Relaxed structures: P4/nmm LaSF(001) on C2/m As2Te3(100)

5 cells of LaSF(001) on 2 of As2Te3(100), with [100] along [010]; the film is strained by −0.4% and −0.7% in the plane and +0.7% along its normal. The learned potential PET-MAD placed the film on the substrate, for up to three pairs of terminations. DFT then relaxed up to 6 Å on each side of the interface, with the rest of the substrate held and the rest of the film rigid, and the same atoms of each slab alone.

The interface (32 As, 30 F, 30 La, 30 S and 48 Te atoms), relaxed in r2SCAN+rVV10:
170
Lattice="4.0217 0 0 0 20.045 0 0 0 64" pbc="T T F"
Te 2.009 5.13 7.089
Te 2.009 15.152 7.089
As 4.021 6.503 8.289
As 4.021 16.526 8.289
Te 4.013 1.828 8.503
Te 4.013 11.85 8.503
As 2.002 3.485 9.629
As 2.002 13.507 9.629
Te 2.004 8.779 9.936
Te 2.004 18.802 9.936
Te 4.019 5.363 10.653
Te 4.019 15.385 10.653
As 4.012 0.605 10.964
As 4.012 10.628 10.964
Te 2.004 2.265 12.084
Te 2.004 12.288 12.084
As 2.011 7.554 12.259
As 2.011 17.576 12.259
Te 0 8.959 13.466
Te 0 18.982 13.466
Te 0 4.615 14.458
Te 0 14.637 14.458
As 2.011 6.02 15.665
As 2.011 16.042 15.665
Te 2.011 1.298 15.841
Te 2.011 11.32 15.841
As 0 2.949 16.95
As 0 12.971 16.95
Te 0 8.182 17.22
Te 0 18.204 17.22
Te 2.011 4.8 18.007
Te 2.011 14.823 18.007
As 2.011 0.011 18.277
As 2.011 10.034 18.277
Te 0 1.662 19.386
Te 0 11.685 19.386
As 0 6.962 19.562
As 0 16.985 19.562
Te 2.011 8.367 20.769
Te 2.011 18.39 20.769
Te 2.011 4.023 21.761
Te 2.011 14.046 21.761
As 0 5.428 22.968
As 0 15.45 22.968
Te 0 0.706 23.143
Te 0 10.728 23.143
As 2.011 2.357 24.252
As 2.011 12.379 24.252
Te 2.011 7.59 24.522
Te 2.011 17.612 24.522
Te 0 4.208 25.31
Te 0 14.231 25.31
As 0 9.442 25.58
As 0 19.464 25.58
Te 2.011 1.07 26.689
Te 2.011 11.093 26.689
As 2.011 6.37 26.864
As 2.011 16.393 26.864
Te 0 7.775 28.072
Te 0 17.798 28.072
Te 0 3.431 29.063
Te 0 13.454 29.063
As 2.01 4.795 30.316
Te 2.005 10.165 30.326
As 2.01 14.857 30.268
Te 2.006 0.061 30.513
As 4.018 11.806 31.483
As 4.018 1.759 31.641
Te 4.015 16.956 31.869
Te 4.015 7.029 31.965
Te 2.006 13.548 32.562
Te 2.007 3.573 32.655
As 2.004 8.998 32.772
As 2.004 18.856 32.874
Te 4.016 0.466 34.03
Te 4.016 10.595 33.966
As 4.012 15.651 34.158
As 4.011 6.113 34.411
Te 1.999 7.669 35.365
Te 1.999 16.963 35.422
S 3.996 13.873 37.801
S 3.995 1.868 37.865
S 3.997 5.802 37.921
S 3.996 9.869 37.851
S 3.999 17.973 37.951
La 1.986 15.884 38.728
La 1.984 3.845 38.815
La 1.985 7.855 38.782
La 1.984 11.882 38.752
La 1.985 19.936 38.818
F 1.984 13.877 40.349
F 3.995 15.875 40.349
F 1.984 1.863 40.396
F 3.995 3.845 40.413
F 1.984 5.861 40.397
F 3.995 7.871 40.376
F 1.984 9.887 40.368
F 3.995 11.887 40.36
F 1.985 17.895 40.391
F 3.995 19.929 40.408
La 3.994 1.86 42.007
La 3.994 5.868 41.985
La 3.994 9.881 41.972
La 3.994 13.889 41.966
La 3.995 17.89 41.967
S 1.983 3.864 42.815
S 1.983 7.873 42.815
S 1.983 11.882 42.815
S 1.983 15.891 42.815
S 1.983 19.9 42.815
S 3.994 1.86 44.922
S 3.994 5.869 44.922
S 3.994 9.878 44.922
S 3.994 13.887 44.922
S 3.994 17.896 44.922
La 1.983 3.864 45.757
La 1.983 7.873 45.757
La 1.983 11.882 45.757
La 1.983 15.891 45.757
La 1.983 19.9 45.757
F 1.983 1.86 47.358
F 3.994 3.864 47.36
F 1.983 5.869 47.358
F 3.994 7.873 47.36
F 1.983 9.878 47.358
F 3.994 11.882 47.36
F 1.983 13.887 47.358
F 3.994 15.891 47.36
F 1.983 17.896 47.358
F 3.994 19.9 47.36
La 3.994 1.86 48.961
La 3.994 5.869 48.961
La 3.994 9.878 48.961
La 3.994 13.887 48.961
La 3.994 17.896 48.961
S 1.983 3.864 49.795
S 1.983 7.873 49.795
S 1.983 11.882 49.795
S 1.983 15.891 49.795
S 1.983 19.9 49.795
S 3.994 1.86 51.903
S 3.994 5.869 51.903
S 3.994 9.878 51.903
S 3.994 13.887 51.903
S 3.994 17.896 51.903
La 1.986 3.863 52.737
La 1.986 7.872 52.737
La 1.986 11.881 52.737
La 1.986 15.89 52.737
La 1.986 19.899 52.737
F 1.985 1.856 54.351
F 4 3.86 54.352
F 1.985 5.865 54.351
F 4 7.869 54.352
F 1.985 9.874 54.351
F 4 11.878 54.352
F 1.985 13.883 54.351
F 4 15.887 54.352
F 1.985 17.892 54.351
F 4 19.896 54.352
La 3.998 1.856 55.978
La 3.998 5.865 55.978
La 3.998 9.874 55.978
La 3.998 13.883 55.978
La 3.998 17.892 55.978
S 1.985 3.866 56.885
S 1.985 7.875 56.885
S 1.985 11.884 56.885
S 1.985 15.893 56.885
S 1.985 19.902 56.885

The strained slab of P4/nmm LaSF(001) alone (30 F, 30 La and 30 S atoms), relaxed in r2SCAN+rVV10:
90
Lattice="4.0217 0 0 0 20.045 0 0 0 33.6" pbc="T T F"
S 3.978 1.876 7.303
S 3.978 5.885 7.304
S 3.978 9.894 7.304
S 3.978 13.903 7.303
S 3.978 17.912 7.303
La 1.967 3.88 8.216
La 1.968 7.889 8.216
La 1.967 11.898 8.216
La 1.968 15.907 8.215
La 1.965 19.916 8.216
F 1.967 1.875 9.817
F 3.979 3.879 9.819
F 1.968 5.885 9.818
F 3.979 7.888 9.819
F 1.968 9.893 9.817
F 3.979 11.897 9.819
F 1.968 13.902 9.817
F 3.979 15.906 9.819
F 1.968 17.912 9.817
F 3.979 19.915 9.819
La 3.979 1.875 11.42
La 3.979 5.884 11.419
La 3.979 9.893 11.419
La 3.979 13.902 11.419
La 3.979 17.911 11.419
S 1.968 3.88 12.257
S 1.968 7.889 12.257
S 1.968 11.898 12.257
S 1.968 15.907 12.257
S 1.968 19.916 12.257
S 3.978 1.875 14.364
S 3.978 5.884 14.364
S 3.978 9.893 14.364
S 3.978 13.902 14.364
S 3.978 17.911 14.364
La 1.968 3.88 15.199
La 1.968 7.889 15.199
La 1.968 11.898 15.199
La 1.968 15.907 15.199
La 1.968 19.916 15.199
F 1.968 1.875 16.8
F 3.979 3.88 16.802
F 1.968 5.885 16.8
F 3.979 7.889 16.802
F 1.968 9.893 16.8
F 3.979 11.898 16.802
F 1.968 13.902 16.8
F 3.979 15.907 16.802
F 1.968 17.912 16.8
F 3.979 19.916 16.802
La 3.978 1.875 18.402
La 3.978 5.884 18.402
La 3.978 9.893 18.402
La 3.978 13.902 18.402
La 3.978 17.911 18.402
S 1.968 3.88 19.237
S 1.968 7.889 19.237
S 1.968 11.898 19.237
S 1.968 15.907 19.237
S 1.968 19.916 19.237
S 3.978 1.875 21.345
S 3.978 5.884 21.345
S 3.978 9.893 21.345
S 3.978 13.902 21.345
S 3.978 17.911 21.345
La 1.97 3.878 22.179
La 1.97 7.887 22.179
La 1.97 11.896 22.179
La 1.97 15.905 22.179
La 1.97 19.914 22.179
F 1.97 1.872 23.793
F 3.985 3.876 23.794
F 1.97 5.881 23.793
F 3.985 7.885 23.794
F 1.97 9.89 23.793
F 3.985 11.894 23.794
F 1.97 13.899 23.793
F 3.985 15.903 23.794
F 1.97 17.908 23.793
F 3.985 19.912 23.794
La 3.982 1.871 25.42
La 3.982 5.88 25.42
La 3.982 9.889 25.42
La 3.982 13.898 25.42
La 3.982 17.907 25.42
S 1.97 3.882 26.326
S 1.97 7.891 26.326
S 1.97 11.9 26.326
S 1.97 15.909 26.326
S 1.97 19.918 26.326
